Relaxed surfaces of LiMgVO4 (Cmcm)

Miller indices refer to the conventional cell with roughly a = 5.6 Å, b = 8.5 Å, c = 6.2 Å. A slab's termination, or an adsorbate's site, needn't be the most stable one. Unless it was free, the lattice is the bulk crystal's, which may come from another functional.

A (010) slab (6 Li, 6 Mg, 24 O and 6 V atoms), relaxed in LDA:
42
Lattice="5.5423 0 0 0 6.1256 0 0 0 27.4006" pbc="T T F"
O 0 3.238 7.283
O 0 5.95 7.283
Li 0 1.531 7.844
V 0 4.594 8.193
O 1.405 4.594 9.306
O 4.138 4.594 9.306
O 1.405 1.531 9.57
O 4.137 1.531 9.57
Mg 2.771 3.111 9.587
Mg 2.771 6.078 9.587
V 0 1.531 10.61
Li 0 4.594 10.759
O 0 0.185 11.606
O 0 2.877 11.606
O 2.771 3.224 11.574
O 2.771 5.965 11.574
Li 2.771 1.531 12.329
V 2.771 4.594 12.521
O 1.402 4.594 13.579
O 4.141 4.594 13.579
Mg 0 0 13.7
Mg 0 3.063 13.7
O 1.402 1.531 13.821
O 4.141 1.531 13.821
V 2.771 1.531 14.879
Li 2.771 4.594 15.072
O 2.771 0.161 15.827
O 2.771 2.902 15.827
O 0 3.248 15.795
O 0 5.94 15.795
Li 0 1.531 16.642
V 0 4.594 16.791
Mg 2.771 0.048 17.813
Mg 2.771 3.015 17.813
O 1.405 4.594 17.831
O 4.137 4.594 17.831
O 1.405 1.531 18.094
O 4.138 1.531 18.094
V 0 1.531 19.208
Li 0 4.594 19.557
O 0 0.175 20.117
O 0 2.888 20.117

A (100) slab (8 Li, 8 Mg, 32 O and 8 V atoms), relaxed in LDA with the first 24 atoms held:
56
Lattice="6.1256 0 0 0 8.4588 0 0 0 25.5958" pbc="T T F"
V 1.531 1.227 11.412
Li 4.594 1.362 11.412
O 0.167 2.191 11.412
O 2.895 2.191 11.412
Mg 0 4.229 11.412
Mg 3.063 4.229 11.412
O 3.23 6.268 11.412
O 5.958 6.268 11.412
Li 1.531 7.096 11.412
V 4.594 7.232 11.412
O 1.531 0.152 12.773
O 4.594 4.077 12.822
O 1.531 4.382 12.822
O 4.594 8.306 12.773
Mg 0 0 14.184
Mg 3.063 0 14.184
O 3.23 2.038 14.184
O 5.958 2.038 14.184
Li 1.531 2.867 14.184
V 4.594 3.002 14.184
V 1.531 5.457 14.184
Li 4.594 5.592 14.184
O 0.167 6.42 14.184
O 2.895 6.42 14.184
O 4.594 3.982 7.369
O 1.531 4.477 7.369
Li 1.531 2.727 7.912
Li 4.594 5.732 7.912
O 3.183 1.842 8.346
O 6.005 1.842 8.346
O 0.121 6.617 8.346
O 2.942 6.617 8.346
V 4.594 2.861 8.536
V 1.531 5.598 8.536
Mg 0 0 8.901
Mg 3.063 0 8.901
O 4.594 3.747 10.044
O 1.531 4.712 10.044
O 1.531 0.077 10.089
O 4.594 8.381 10.089
O 4.594 4.152 15.506
O 1.531 4.307 15.506
O 1.531 0.482 15.552
O 4.594 7.976 15.552
Mg 0 4.229 16.694
Mg 3.063 4.229 16.694
V 1.531 1.368 17.06
V 4.594 7.09 17.06
O 0.121 2.388 17.25
O 2.942 2.388 17.25
O 3.183 6.071 17.25
O 6.005 6.071 17.25
Li 4.594 1.502 17.684
Li 1.531 6.957 17.684
O 1.531 0.248 18.227
O 4.594 8.211 18.227

A (011) slab (10 Li, 10 Mg, 40 O and 10 V atoms), relaxed in LDA:
70
Lattice="5.5423 0 0 0 10.4438 0 0 0 28.5614" pbc="T T F"
Li 0 1.712 7.424
O 0 3.408 8.067
O 1.32 0.602 8.254
O 4.223 0.602 8.254
O 0 8.498 8.343
V 0 10.128 8.84
Mg 2.771 1.445 9.366
Mg 0 6.985 9.532
V 0 3.527 9.698
Li 2.771 8.834 9.816
O 0 5.16 10.182
O 1.375 2.667 10.358
O 4.167 2.667 10.358
O 0 10.187 10.526
O 1.424 7.665 10.696
O 4.118 7.665 10.696
O 2.771 10.431 10.694
O 2.771 5.224 10.815
Li 0 1.467 11.301
V 2.771 6.767 11.352
Mg 2.771 3.429 11.721
Mg 0 8.68 11.87
Li 0 5.4 12.156
V 2.771 0.077 12.359
O 2.771 1.683 12.806
O 2.771 6.795 13.022
O 1.417 9.66 13.009
O 4.125 9.66 13.009
O 1.358 4.2 13.092
O 4.184 4.2 13.092
O 0 7.066 13.142
O 0 1.76 13.199
V 0 3.343 13.742
Li 2.771 8.439 13.904
Mg 0 0 14.281
Mg 2.771 5.222 14.281
Li 2.771 2.005 14.657
V 0 7.101 14.82
O 0 3.378 15.42
O 0 8.684 15.363
O 2.771 3.648 15.54
O 1.358 6.243 15.47
O 4.184 6.243 15.47
O 1.417 0.784 15.552
O 4.125 0.784 15.552
O 2.771 8.761 15.756
V 2.771 10.367 16.202
Li 0 5.043 16.406
Mg 0 1.763 16.692
Mg 2.771 7.015 16.84
V 2.771 3.676 17.209
Li 0 8.977 17.26
O 2.771 5.22 17.746
O 2.771 0.013 17.867
O 1.424 2.778 17.865
O 4.118 2.778 17.865
O 0 0.257 18.035
O 1.375 7.776 18.203
O 4.167 7.776 18.203
O 0 5.283 18.38
Li 2.771 1.61 18.746
V 0 6.917 18.864
Mg 0 3.458 19.03
Mg 2.771 8.998 19.196
V 0 0.316 19.722
O 0 1.946 20.219
O 1.32 9.842 20.307
O 4.223 9.842 20.307
O 0 7.036 20.495
Li 0 8.732 21.138

A (111) slab (12 Li, 12 Mg, 48 O and 12 V atoms), relaxed in LDA:
84
Lattice="7.9429 0 0 -2.5704 9.7807 0 0 0 25.6497" pbc="T T F"
O 0.966 7.909 7.251
O 2.435 3.172 7.429
Li 2.872 1.4 7.641
Li 1.348 5.661 7.779
O 4.668 1.088 8.05
Mg 2.32 8.985 8.088
O -0.041 3.814 8.202
O 3.083 6.217 8.209
O -1.526 8.481 8.292
V -0.018 7.888 8.631
V 1.405 3.097 8.702
O 1.507 1.363 9.136
O 5.091 3.599 9.194
O 0.089 6.265 9.218
Mg 0.01 0.019 9.339
Mg 6.604 4.841 9.268
O 3.768 8.607 9.267
V 5.199 1.956 9.439
V 3.804 6.856 9.522
O 0.853 8.932 9.7
O 5.36 6.3 9.838
O 6.775 1.545 9.854
O 2.023 4.087 9.95
Li 3.759 3.806 10.584
O 4.163 1.71 10.812
Mg 2.415 0.639 10.856
O 2.796 6.673 10.928
Li 2.388 8.608 10.874
Mg 1.069 5.52 10.953
O -0.674 4.397 11.133
O -1.872 9.215 11.13
Li -0.339 2.427 11.314
Li -1.697 7.174 11.293
O 1.431 2.112 11.922
O 0.083 7.047 11.904
O 4.648 4.701 12.056
O 3.441 9.612 12.068
V 6.203 4.27 12.491
V 4.988 9.147 12.489
O 0.619 9.667 12.673
Mg 4.75 1.265 12.795
O 1.841 4.785 12.759
O 6.322 2.589 12.891
Mg 3.413 6.108 12.855
O 4.973 7.487 12.976
V 1.96 3.103 13.159
V 0.604 8.007 13.161
O 3.515 2.672 13.594
O 2.151 7.542 13.581
O 0.137 0.326 13.746
O -1.211 5.261 13.727
Li 0.559 4.947 14.336
Li 1.917 0.199 14.357
O 0.894 2.976 14.517
O -0.479 7.939 14.52
O 5.367 0.701 14.722
Mg 7.094 1.853 14.697
O 4 5.664 14.838
Mg 5.748 6.734 14.794
Li 3.204 8.546 14.776
Li 4.404 3.567 15.066
O 6.139 3.286 15.7
O 2.803 1.073 15.812
O 1.388 5.828 15.796
O 4.74 8.222 15.95
V 4.359 0.517 16.128
V 2.964 5.418 16.211
Mg 0.21 7.354 16.311
O 0.131 1.109 16.431
Mg 1.559 2.533 16.382
O 1.825 8.547 16.382
O 3.072 3.774 16.455
O -1.287 6.01 16.514
V 6.758 4.276 16.948
V -2.332 9.266 17.018
O 5.08 1.157 17.44
O 0.261 3.56 17.447
O -0.824 8.673 17.358
O 3.495 6.285 17.6
Mg 3.273 8.169 17.562
Li 6.815 1.713 17.87
Li 5.291 5.973 18.009
O 5.728 4.201 18.221
O 4.626 9.245 18.398
